Relaxed structures from a DFT study of a Si dangling bond (backed by three O) near the interface of SiO2 on the polar faces of 4H-SiC

They can include metastable forms and reference structures, such as a clean host or a free molecule. Learned potentials proposed many of the starting structures, and made any amorphous part.

A reaction's end (C91H9O63Si120, net moment 1 μB), relaxed in r2SCAN:
283
Lattice="11.0972 0 0 -0.4268 11.089 0 -0.8096 0.6209 25.9901" pbc="T T T"
C 4.059 4.634 0.501
C 4.931 1.634 0.641
C 3.169 7.625 0.622
C 7.959 1.041 0.729
C 0.97 5.301 0.721
C 6.157 6.863 0.696
C 8.275 9.027 0.696
C 10.849 0.111 0.756
C 1.884 2.382 0.752
C 10.012 3.051 0.777
C 7.031 3.889 0.771
C 9.182 6.066 0.808
C 0.182 8.289 0.796
C 5.302 9.815 0.776
C 2.316 10.56 0.751
Si 3.624 2.897 1.228
Si 2.752 5.852 1.165
Si 6.594 2.175 1.341
Si 5.737 5.129 1.289
Si 7.852 7.321 1.346
Si 4.876 8.085 1.327
Si 1.894 8.818 1.336
Si 7.032 10.321 1.263
Si 1.458 0.661 1.372
Si 0.604 3.578 1.376
Si 8.736 4.317 1.383
Si -0.227 6.585 1.428
Si 9.982 9.499 1.37
Si 4.032 11.042 1.355
Si 9.632 1.364 1.487
C 2.749 5.843 3.12
C 6.593 2.151 3.229
C 3.618 2.898 3.157
C 5.727 5.111 3.19
C 7.874 7.319 3.229
C 4.877 8.072 3.212
C 1.904 8.805 3.226
C 7.033 10.311 3.185
C 4.033 11.036 3.235
C 1.467 0.668 3.253
C 9.601 1.388 3.323
C 0.617 3.609 3.256
C 8.734 4.356 3.257
C -0.223 6.572 3.282
C 9.999 9.521 3.252
Si 5.308 3.386 3.837
Si 2.339 4.125 3.816
Si 7.437 5.594 3.849
Si 4.447 6.341 3.818
Si 1.496 7.072 3.846
Si 6.59 8.571 3.831
Si 6.169 0.429 3.855
Si 3.183 1.178 3.851
Si 0.209 1.895 3.914
Si 8.297 2.632 3.884
Si 10.444 4.844 3.886
Si 9.581 7.804 3.883
Si 3.605 9.306 3.86
Si 0.618 10.026 3.874
Si 8.725 10.751 3.892
C 6.169 0.417 5.749
C 5.312 3.381 5.739
C 2.342 4.126 5.729
C 7.441 5.596 5.742
C 4.453 6.343 5.724
C 1.492 7.074 5.743
C 6.589 8.566 5.732
C 3.183 1.173 5.755
C 0.199 1.898 5.79
C 8.296 2.632 5.766
C 10.442 4.85 5.766
C 9.584 7.808 5.766
C 3.606 9.304 5.755
C 0.62 10.03 5.77
C 8.723 10.755 5.774
Si 1.48 0.669 6.4
Si 9.578 1.396 6.384
Si 6.585 2.138 6.375
Si 3.611 2.893 6.383
Si 0.638 3.629 6.379
Si 8.727 4.362 6.371
Si 5.728 5.112 6.358
Si 2.761 5.845 6.379
Si -0.217 6.579 6.37
Si 7.863 7.328 6.361
Si 4.883 8.068 6.368
Si 1.906 8.799 6.387
Si 10.009 9.533 6.397
Si 7.014 10.278 6.393
Si 4.036 11.027 6.387
C 8.73 4.36 8.249
C 5.726 5.114 8.243
C -0.214 6.585 8.247
C 7.861 7.335 8.238
C 1.478 0.673 8.291
C 9.576 1.394 8.258
C 6.58 2.13 8.259
C 3.612 2.888 8.284
C 0.643 3.631 8.258
C 2.758 5.845 8.279
C 4.885 8.067 8.265
C 1.906 8.8 8.278
C 10.01 9.538 8.282
C 7.013 10.283 8.286
C 4.033 11.024 8.285
Si 6.992 3.861 8.84
Si 9.161 6.117 8.83
Si 7.873 0.921 8.917
Si 4.881 1.655 8.939
Si 1.909 2.404 8.925
Si 10.038 3.11 8.853
Si 4.032 4.612 8.918
Si 1.052 5.349 8.912
Si 6.163 6.834 8.89
Si 3.187 7.569 8.918
Si 0.197 8.304 8.904
Si 8.296 9.049 8.905
Si 5.308 9.787 8.922
Si 2.33 10.526 8.917
Si -0.665 11.269 8.91
C 10.049 3.099 10.716
C 6.983 3.852 10.692
C 9.16 6.123 10.68
C 7.877 0.926 10.829
C 1.906 2.413 10.833
C 4.036 4.613 10.827
C 1.05 5.347 10.824
C 6.164 6.833 10.789
C 3.191 7.572 10.825
C 0.192 8.299 10.796
C 8.294 9.049 10.802
C 5.308 9.788 10.828
C 2.325 10.528 10.806
C -0.669 11.278 10.803
C 4.879 1.654 10.869
Si 8.73 4.358 11.111
Si 1.47 0.679 11.416
Si 5.769 5.096 11.396
Si -0.259 6.565 11.405
Si 7.88 7.303 11.396
Si 1.895 8.803 11.426
Si 10.012 9.547 11.405
Si 7.019 10.283 11.447
Si 9.585 1.429 11.459
Si 6.604 2.168 11.456
Si 3.599 2.904 11.504
Si 0.602 3.626 11.463
Si 2.763 5.848 11.461
Si 4.9 8.064 11.469
Si 4.02 11.002 11.483
C 8.737 4.343 12.836
C 1.474 0.681 13.274
C 5.813 5.084 13.278
C -0.288 6.538 13.309
C 7.898 7.275 13.295
C 1.876 8.801 13.303
C 10.014 9.563 13.276
C 7.018 10.284 13.337
C 9.582 1.456 13.44
C 6.617 2.181 13.389
C 0.564 3.63 13.419
C 2.781 5.863 13.368
C 4.917 8.059 13.413
C 4.017 10.984 13.406
C 3.58 2.924 13.467
Si 7.634 5.442 13.81
Si 8.353 2.883 13.893
Si 10.193 4.797 13.864
Si 4.552 6.303 13.931
Si 1.418 7.077 13.907
Si 9.593 7.82 13.861
Si 0.616 10.05 13.898
Si 8.727 10.782 13.942
Si 6.166 0.432 13.971
Si 3.161 1.151 13.97
Si 0.224 1.878 14.003
Si 5.344 3.415 13.969
Si 6.66 8.531 13.974
Si 3.555 9.221 14.041
Si 2.247 4.199 14.052
C 8.716 4.411 15.161
H 1.258 7.151 15.354
O 9.535 7.953 15.493
O 0.671 10.218 15.545
O 6.048 0.444 15.587
O 2.958 1.034 15.604
O 5.498 3.623 15.604
O 4.79 6.17 15.562
O 6.985 8.569 15.609
O 8.73 10.526 15.576
O 0.428 1.666 15.666
O 2.001 4.482 15.672
O 3.33 8.95 15.662
Si 8.482 9.015 16.145
Si 1.532 0.552 16.233
H 8.695 4.452 16.247
Si 5.187 4.919 16.526
Si 6.22 0.746 17.15
H 10.392 1.753 17.101
Si 2.4 5.141 17.108
O 2.439 6.757 17.102
Si 3.079 8.251 17.121
O 7.437 1.794 17.318
O 3.885 4.585 17.427
O 6.297 5.279 17.643
O 8.752 8.965 17.713
O 4.879 1.431 17.768
O 4.541 8.178 17.798
O 1.224 11.513 17.835
O 6.098 10.399 17.85
O 10.003 1.529 17.959
O 2.091 9.113 18.073
O 1.498 4.59 18.333
Si 8.595 2.157 18.388
O 8.719 3.779 18.523
Si 5.582 9.073 18.635
O 8.946 6.486 18.703
Si 8.388 7.992 18.947
Si 1.477 10.332 18.947
O 6.776 8.069 19.057
Si 4.553 2.216 19.154
Si 5.88 5.045 19.246
O 2.993 2.613 19.276
O 5.508 3.476 19.398
Si 8.7 5.082 19.488
O 0.06 10.022 19.649
Si 1.88 3.71 19.655
O 8.145 1.454 19.777
O 4.86 9.592 19.967
O 7.224 5.233 20.145
O 0.526 3.002 20.195
O 2.5 10.675 20.178
O 4.951 1.187 20.327
O 9.047 8.591 20.282
O 9.802 4.876 20.645
Si 4.053 10.778 20.68
Si 10.089 9.699 20.819
O 2.435 4.657 20.88
H 4.307 6.83 21.143
Si 8.662 1.171 21.277
Si -0.518 3.607 21.294
O 9.249 10.993 21.309
O 9.517 2.481 21.723
H 4.193 7.34 21.674
O 1.048 6.705 21.752
O -0.229 9.036 22.077
O 7.347 0.933 22.213
Si 1.651 5.256 22.176
O 4.52 10.658 22.229
O 0.41 4.224 22.495
Si 0.193 7.644 22.756
Si 5.62 11.522 23.069
O 9.963 6.803 23.2
O 2.525 5.515 23.514
O 5.216 1.569 23.83
O 1.141 7.92 24.046
O 8.832 4.463 24.094
O 4.106 3.702 24.219
O 9.764 2.034 24.312
O 5.08 5.99 24.312
O 3.936 8.184 24.267
O 6.676 8.247 24.274
O 2.387 10.118 24.33
O 8.708 10.376 24.328
O 6.16 10.654 24.308
O -0.002 11.238 24.327
O 2.618 1.586 24.362
Si 9.589 5.881 24.467
Si 3.677 5.178 24.606
Si 4.072 2.206 24.747
Si 5.321 7.513 24.819
Si 2.44 8.563 24.764
Si 7.316 9.671 24.833
Si 1.497 11.32 24.899
Si 9.631 11.627 24.881
Si 8.797 3.124 25.04
O 7.444 2.143 25.32
O -0.095 5.667 25.281
O 8.547 6.766 25.35
H 0.993 3.014 25.647
H 6.253 4.498 25.667
H -0.647 8.863 25.69
H 4.46 10.447 25.674

A reaction's end (C91H9O63Si120, net moment 1 μB), relaxed in r2SCAN:
283
Lattice="11.0972 0 0 -0.4268 11.089 0 -0.8096 0.6209 25.9901" pbc="T T T"
C 4.06 4.628 0.492
C 4.931 1.627 0.632
C 3.17 7.618 0.613
C 10.85 0.104 0.746
C 7.96 1.034 0.72
C 1.885 2.375 0.743
C 0.971 5.294 0.712
C 6.157 6.856 0.687
C 8.276 9.02 0.686
C 2.317 10.553 0.742
C 10.013 3.044 0.768
C 7.032 3.883 0.762
C 9.182 6.059 0.799
C 0.182 8.282 0.787
C 5.303 9.809 0.767
Si 3.625 2.891 1.219
Si 2.753 5.846 1.155
Si 6.595 2.168 1.332
Si 5.738 5.123 1.279
Si 7.853 7.314 1.337
Si 4.877 8.078 1.318
Si 1.895 8.811 1.327
Si 7.032 10.314 1.254
Si 4.033 11.035 1.346
Si 1.458 0.654 1.363
Si 0.605 3.572 1.367
Si 8.737 4.31 1.374
Si -0.226 6.578 1.419
Si 9.982 9.492 1.361
Si 9.632 1.358 1.478
C 3.619 2.891 3.148
C 2.75 5.836 3.111
C 1.468 0.661 3.244
C 6.594 2.144 3.22
C 0.618 3.602 3.246
C 8.735 4.349 3.248
C 5.728 5.104 3.181
C 7.875 7.312 3.22
C 4.877 8.065 3.202
C 1.904 8.798 3.216
C 9.999 9.514 3.243
C 7.033 10.305 3.176
C 4.034 11.029 3.226
C 9.601 1.381 3.314
C -0.222 6.565 3.273
Si 6.17 0.422 3.846
Si 3.184 1.172 3.842
Si 5.309 3.38 3.828
Si 2.34 4.119 3.806
Si 7.438 5.587 3.84
Si 4.448 6.334 3.809
Si 1.496 7.065 3.837
Si 6.591 8.564 3.822
Si 0.209 1.889 3.905
Si 8.298 2.626 3.875
Si 10.445 4.837 3.877
Si 9.581 7.798 3.874
Si 3.606 9.3 3.85
Si 0.618 10.02 3.865
Si 8.726 10.744 3.883
C 6.169 0.411 5.74
C 3.183 1.167 5.746
C 5.312 3.374 5.73
C 2.342 4.119 5.72
C 7.442 5.59 5.733
C 4.453 6.337 5.715
C 1.493 7.067 5.734
C 6.59 8.559 5.723
C 3.607 9.298 5.746
C 0.2 1.891 5.781
C 8.297 2.625 5.757
C 10.443 4.843 5.756
C 9.584 7.801 5.757
C 0.621 10.023 5.761
C 8.724 10.749 5.765
Si 5.729 5.105 6.349
Si 1.481 0.663 6.391
Si 9.578 1.389 6.375
Si 6.585 2.132 6.366
Si 3.612 2.887 6.374
Si 0.639 3.623 6.369
Si 8.727 4.355 6.361
Si 2.762 5.838 6.37
Si -0.217 6.573 6.36
Si 7.864 7.321 6.352
Si 4.884 8.061 6.359
Si 1.907 8.792 6.377
Si 10.01 9.526 6.387
Si 7.015 10.272 6.383
Si 4.036 11.02 6.378
C 9.577 1.388 8.248
C 6.581 2.123 8.25
C 0.644 3.624 8.249
C 8.731 4.354 8.239
C 5.726 5.108 8.234
C -0.213 6.578 8.238
C 7.862 7.328 8.229
C 1.479 0.666 8.282
C 3.613 2.882 8.275
C 2.759 5.838 8.27
C 4.886 8.06 8.256
C 1.906 8.793 8.269
C 10.011 9.532 8.273
C 7.014 10.276 8.276
C 4.034 11.017 8.276
Si 10.039 3.103 8.844
Si 6.992 3.855 8.83
Si 9.162 6.11 8.821
Si 7.874 0.914 8.908
Si 4.882 1.648 8.93
Si 1.909 2.397 8.916
Si 4.033 4.605 8.909
Si 1.052 5.343 8.903
Si 6.164 6.828 8.881
Si 3.188 7.562 8.908
Si 0.197 8.297 8.895
Si 8.296 9.042 8.896
Si 5.308 9.78 8.913
Si 2.331 10.519 8.908
Si -0.664 11.263 8.901
C 10.05 3.092 10.707
C 6.984 3.846 10.682
C 9.161 6.117 10.671
C 7.877 0.919 10.819
C 1.906 2.406 10.824
C 4.037 4.606 10.818
C 1.05 5.34 10.814
C 6.165 6.827 10.78
C 3.192 7.565 10.816
C 0.193 8.293 10.787
C 8.295 9.042 10.792
C 5.309 9.781 10.819
C 2.326 10.521 10.797
C -0.669 11.271 10.794
C 4.879 1.648 10.86
Si 8.731 4.352 11.102
Si 1.471 0.672 11.407
Si 9.586 1.423 11.45
Si 6.605 2.161 11.446
Si 5.77 5.09 11.387
Si -0.259 6.559 11.396
Si 7.881 7.296 11.387
Si 1.896 8.797 11.417
Si 10.013 9.54 11.396
Si 7.019 10.277 11.438
Si 3.6 2.898 11.494
Si 0.603 3.619 11.454
Si 2.763 5.841 11.451
Si 4.901 8.058 11.46
Si 4.021 10.995 11.474
C 8.738 4.336 12.827
C 1.475 0.674 13.265
C 5.813 5.077 13.269
C -0.287 6.532 13.3
C 7.899 7.268 13.285
C 1.877 8.794 13.293
C 10.015 9.556 13.267
C 7.019 10.277 13.328
C 9.583 1.45 13.431
C 6.618 2.174 13.38
C 0.564 3.624 13.41
C 2.782 5.856 13.359
C 4.918 8.052 13.404
C 4.018 10.978 13.397
C 3.581 2.917 13.457
Si 7.635 5.435 13.801
Si 8.354 2.876 13.884
Si 10.194 4.79 13.855
Si 4.553 6.296 13.922
Si 1.419 7.07 13.898
Si 9.594 7.813 13.852
Si 0.617 10.043 13.888
Si 8.728 10.775 13.932
Si 6.167 0.426 13.961
Si 3.162 1.144 13.961
Si 0.224 1.871 13.994
Si 5.345 3.408 13.96
Si 2.247 4.192 14.043
Si 6.66 8.524 13.965
Si 3.556 9.214 14.032
C 8.717 4.404 15.152
H 1.259 7.144 15.345
O 9.536 7.947 15.484
O 0.672 10.212 15.536
O 6.049 0.438 15.577
O 2.958 1.027 15.595
O 5.499 3.616 15.594
O 4.791 6.163 15.553
O 6.985 8.562 15.599
O 8.731 10.52 15.566
O 0.429 1.659 15.657
O 2.003 4.475 15.662
O 3.331 8.943 15.652
Si 8.483 9.008 16.136
Si 1.532 0.545 16.224
H 8.696 4.445 16.238
Si 5.188 4.912 16.517
Si 6.221 0.739 17.14
H 10.392 1.746 17.091
Si 2.402 5.134 17.099
O 2.44 6.75 17.093
Si 3.081 8.245 17.112
O 7.438 1.787 17.309
O 3.886 4.579 17.418
O 6.299 5.271 17.633
O 8.753 8.958 17.703
O 4.88 1.422 17.76
O 4.542 8.172 17.789
O 6.101 10.391 17.84
O 1.225 11.506 17.826
O 10.004 1.522 17.949
O 2.092 9.106 18.064
O 1.499 4.583 18.323
Si 8.596 2.15 18.379
O 8.719 3.772 18.514
Si 5.584 9.066 18.626
O 8.948 6.479 18.693
Si 8.39 7.985 18.938
Si 1.478 10.325 18.938
O 6.777 8.061 19.048
Si 4.555 2.209 19.145
Si 5.882 5.038 19.236
O 2.995 2.607 19.266
O 5.511 3.468 19.388
Si 8.702 5.075 19.479
Si 1.882 3.704 19.646
O 0.062 10.015 19.64
O 8.146 1.447 19.768
O 4.862 9.587 19.957
O 7.225 5.226 20.136
O 0.527 2.995 20.186
O 2.502 10.668 20.168
O 4.951 1.181 20.319
O 9.049 8.583 20.273
O 9.803 4.869 20.636
Si 4.054 10.771 20.671
Si 10.091 9.692 20.81
O 2.436 4.651 20.871
H 4.309 6.816 21.139
Si 8.663 1.164 21.268
Si -0.516 3.6 21.285
O 9.25 10.986 21.3
O 9.519 2.474 21.714
O 1.049 6.698 21.743
H 4.211 7.34 21.658
O -0.228 9.029 22.068
O 7.348 0.926 22.204
Si 1.652 5.249 22.166
O 4.521 10.651 22.22
O 0.411 4.216 22.486
Si 0.193 7.637 22.747
Si 5.621 11.515 23.06
O 9.963 6.797 23.191
O 2.526 5.508 23.505
O 5.216 1.562 23.82
O 1.142 7.913 24.037
O 8.833 4.457 24.085
O 4.108 3.696 24.21
O 9.765 2.027 24.303
O 5.08 5.983 24.303
O 3.937 8.177 24.258
O 6.677 8.24 24.265
O 2.388 10.111 24.32
O 8.709 10.369 24.319
O 6.161 10.648 24.299
O -0.001 11.232 24.318
O 2.619 1.579 24.353
Si 9.59 5.874 24.458
Si 3.678 5.171 24.597
Si 4.073 2.2 24.738
Si 5.322 7.507 24.809
Si 2.441 8.556 24.755
Si 7.317 9.664 24.824
Si 1.498 11.314 24.889
Si 9.632 11.621 24.872
Si 8.798 3.118 25.03
O 7.444 2.136 25.311
O -0.094 5.66 25.271
O 8.547 6.76 25.34
H 0.994 3.007 25.638
H 6.254 4.491 25.658
H -0.647 8.856 25.681
H 4.46 10.44 25.665

A reaction's end (C91H9O63Si120, net moment 1 μB), relaxed in r2SCAN:
283
Lattice="11.0972 0 0 -0.4268 11.089 0 -0.8096 0.6209 25.9901" pbc="T T T"
C 4.069 4.638 0.501
C 4.94 1.635 0.634
C 3.176 7.628 0.626
C 7.964 1.046 0.733
C 0.979 5.303 0.725
C 6.165 6.865 0.698
C 8.281 9.032 0.696
C 2.322 10.563 0.748
C 10.856 0.114 0.754
C 1.894 2.385 0.75
C 10.018 3.056 0.773
C 7.037 3.893 0.773
C 9.186 6.068 0.808
C 0.188 8.291 0.795
C 5.309 9.817 0.775
Si 3.634 2.899 1.232
Si 2.762 5.855 1.172
Si 6.598 2.18 1.347
Si 5.743 5.131 1.3
Si 4.883 8.087 1.336
Si 1.899 8.822 1.34
Si 7.037 10.324 1.273
Si 1.464 0.665 1.377
Si 0.611 3.578 1.381
Si 8.741 4.32 1.386
Si -0.222 6.588 1.433
Si 7.859 7.325 1.352
Si 9.988 9.502 1.376
Si 4.038 11.045 1.356
Si 9.639 1.368 1.492
C 2.753 5.843 3.121
C 6.594 2.152 3.23
C 3.62 2.899 3.158
C 5.73 5.113 3.194
C 7.877 7.32 3.231
C 4.879 8.074 3.214
C 1.906 8.806 3.226
C 7.035 10.311 3.188
C 4.036 11.038 3.233
C 1.47 0.668 3.254
C 9.602 1.391 3.324
C 0.619 3.61 3.255
C 8.737 4.356 3.257
C -0.222 6.574 3.283
C 10.001 9.524 3.255
Si 5.31 3.387 3.838
Si 2.339 4.126 3.82
Si 4.449 6.342 3.821
Si 1.497 7.071 3.849
Si 6.591 8.572 3.835
Si 6.173 0.429 3.858
Si 3.184 1.179 3.852
Si 0.211 1.896 3.913
Si 8.298 2.631 3.888
Si 10.447 4.845 3.888
Si 7.439 5.595 3.854
Si 9.582 7.806 3.885
Si 3.608 9.308 3.862
Si 0.62 10.027 3.876
Si 8.725 10.754 3.895
C 5.31 3.378 5.741
C 2.34 4.122 5.731
C 7.439 5.594 5.744
C 4.45 6.34 5.727
C 1.489 7.071 5.744
C 6.587 8.562 5.735
C 6.166 0.415 5.751
C 3.181 1.169 5.756
C 0.197 1.895 5.79
C 8.294 2.63 5.768
C 10.439 4.848 5.767
C 9.581 7.805 5.768
C 3.604 9.3 5.756
C 0.618 10.027 5.771
C 8.721 10.754 5.776
Si 1.478 0.667 6.401
Si 9.575 1.395 6.387
Si 6.583 2.137 6.378
Si 3.609 2.891 6.384
Si 0.636 3.627 6.381
Si 8.724 4.36 6.372
Si 5.727 5.109 6.361
Si 2.757 5.842 6.381
Si -0.22 6.576 6.373
Si 7.861 7.325 6.364
Si 4.881 8.065 6.371
Si 1.904 8.796 6.387
Si 10.007 9.53 6.397
Si 7.011 10.277 6.394
Si 4.034 11.023 6.387
C 5.722 5.113 8.248
C 7.858 7.333 8.243
C 1.474 0.672 8.292
C 9.572 1.396 8.262
C 6.576 2.13 8.264
C 3.608 2.888 8.286
C 0.637 3.63 8.262
C 8.725 4.36 8.252
C 2.753 5.844 8.282
C -0.219 6.584 8.252
C 4.881 8.066 8.269
C 1.902 8.799 8.281
C 10.006 9.538 8.283
C 7.009 10.281 8.288
C 4.029 11.022 8.287
Si 6.989 3.862 8.846
Si 9.156 6.114 8.837
Si 7.869 0.921 8.917
Si 4.876 1.653 8.939
Si 1.903 2.403 8.925
Si 10.031 3.113 8.859
Si 4.028 4.612 8.919
Si 1.046 5.349 8.914
Si 6.159 6.833 8.894
Si 3.183 7.568 8.918
Si 0.193 8.305 8.905
Si 8.291 9.049 8.905
Si 5.303 9.787 8.921
Si 2.325 10.526 8.918
Si -0.669 11.268 8.909
C 10.04 3.106 10.726
C 6.981 3.856 10.702
C 9.152 6.121 10.691
C 7.871 0.929 10.832
C 1.899 2.413 10.832
C 4.029 4.615 10.828
C 1.042 5.348 10.829
C 6.159 6.834 10.797
C 3.184 7.573 10.83
C 0.187 8.301 10.797
C 8.288 9.051 10.801
C 5.301 9.789 10.831
C 2.318 10.529 10.812
C -0.675 11.277 10.802
C 4.872 1.652 10.868
Si 8.723 4.361 11.135
Si 1.461 0.68 11.415
Si 5.763 5.093 11.402
Si -0.271 6.568 11.409
Si 7.878 7.304 11.401
Si 1.887 8.804 11.425
Si 10.005 9.546 11.402
Si 7.015 10.284 11.439
Si 9.583 1.434 11.455
Si 6.594 2.173 11.455
Si 3.592 2.903 11.494
Si 0.593 3.624 11.467
Si 2.754 5.846 11.457
Si 4.894 8.064 11.466
Si 4.011 11.003 11.478
C 8.724 4.344 12.867
C 1.464 0.677 13.282
C 5.798 5.081 13.291
C -0.298 6.54 13.313
C 7.89 7.278 13.304
C 1.866 8.797 13.309
C 10.004 9.565 13.28
C 7.013 10.282 13.335
C 9.575 1.459 13.431
C 6.603 2.179 13.394
C 0.557 3.63 13.43
C 2.768 5.859 13.371
C 4.908 8.06 13.419
C 4.007 10.983 13.413
C 3.563 2.918 13.459
Si 7.618 5.449 13.84
Si 6.162 0.429 13.95
Si 8.343 2.871 13.916
Si 5.32 3.407 13.946
Si 10.192 4.801 13.886
Si 4.535 6.304 13.919
Si 1.405 7.072 13.907
Si 9.586 7.82 13.853
Si 0.605 10.046 13.896
Si 8.72 10.792 13.929
Si 3.148 1.151 13.966
Si 0.209 1.879 13.989
Si 6.653 8.531 13.973
Si 3.544 9.218 14.036
Si 2.242 4.192 14.05
C 8.717 4.406 15.187
H 1.251 7.138 15.356
O 9.53 7.963 15.497
O 6.069 0.415 15.579
O 2.935 1.042 15.609
O 5.415 3.599 15.602
O 4.74 6.178 15.569
O 6.979 8.588 15.62
O 0.657 10.213 15.553
O 8.725 10.552 15.577
O 0.388 1.66 15.676
O 2.05 4.453 15.694
O 3.318 8.945 15.668
Si 8.484 9.034 16.123
Si 1.508 0.553 16.223
H 8.715 4.457 16.275
Si 5.124 4.911 16.49
H 10.419 2.048 16.983
Si 6.193 0.708 17.127
Si 2.398 5.133 17.125
O 2.392 6.751 17.136
Si 3.056 8.238 17.112
O 7.427 1.757 17.351
O 3.898 4.636 17.501
O 6.344 5.217 17.534
O 4.865 1.449 17.711
O 8.769 9.024 17.703
O 1.615 0.433 17.838
O 4.519 8.141 17.796
O 10.065 2.17 17.889
O 6.042 10.396 17.889
O 2.091 9.121 18.077
Si 8.569 2.185 18.379
O 1.498 4.553 18.351
Si 5.547 9.037 18.637
O 8.224 3.867 18.714
O 9.032 6.58 18.786
Si 6.59 4.497 18.935
Si 1.476 10.341 18.94
O 6.786 8.073 19.022
Si 8.392 8.096 18.95
Si 4.561 2.156 19.128
O 3.039 2.613 19.311
O 5.567 3.408 19.39
Si 1.909 3.7 19.676
Si 8.751 5.275 19.664
O 0.062 10.037 19.662
O 8.296 1.412 19.754
O 4.832 9.509 19.993
O 7.189 5.402 20.146
O 0.578 2.953 20.246
O 2.508 10.693 20.165
O 5.016 1.115 20.256
O 9.001 8.691 20.304
O 9.894 4.838 20.638
H 4.267 6.447 20.614
Si 4.061 10.736 20.68
O 2.451 4.654 20.891
H 4.899 6.739 20.874
Si -0.978 9.722 20.858
Si 8.702 1.165 21.312
Si -0.445 3.558 21.351
O 9.326 11.032 21.383
O 9.504 2.516 21.734
O 1.049 6.684 21.753
O -0.209 9.008 22.078
O 7.343 0.94 22.165
Si 1.687 5.258 22.2
O 4.528 10.669 22.223
O 0.455 4.207 22.533
Si 0.207 7.622 22.778
Si 5.627 11.534 23.07
O 9.967 6.781 23.188
O 2.562 5.541 23.515
O 5.226 1.593 23.802
O 8.85 4.455 24.078
O 1.156 7.903 24.052
O 4.101 3.706 24.206
O 2.636 1.576 24.346
O 9.757 2.027 24.3
O 5.101 5.993 24.309
O 3.943 8.182 24.265
O 6.678 8.261 24.268
O 2.38 10.109 24.317
O 8.719 10.376 24.321
O 6.184 10.67 24.291
O 0.006 11.251 24.318
Si 9.591 5.875 24.479
Si 3.702 5.183 24.625
Si 4.08 2.211 24.748
Si 5.33 7.518 24.828
Si 2.452 8.562 24.777
Si 7.327 9.676 24.84
Si 1.506 11.319 24.901
Si 9.64 11.627 24.89
Si 8.8 3.123 25.046
O 7.444 2.149 25.317
O -0.088 5.678 25.278
O 8.541 6.761 25.343
H 1.002 3.018 25.645
H 6.262 4.502 25.669
H -0.644 8.866 25.69
H 4.466 10.447 25.672
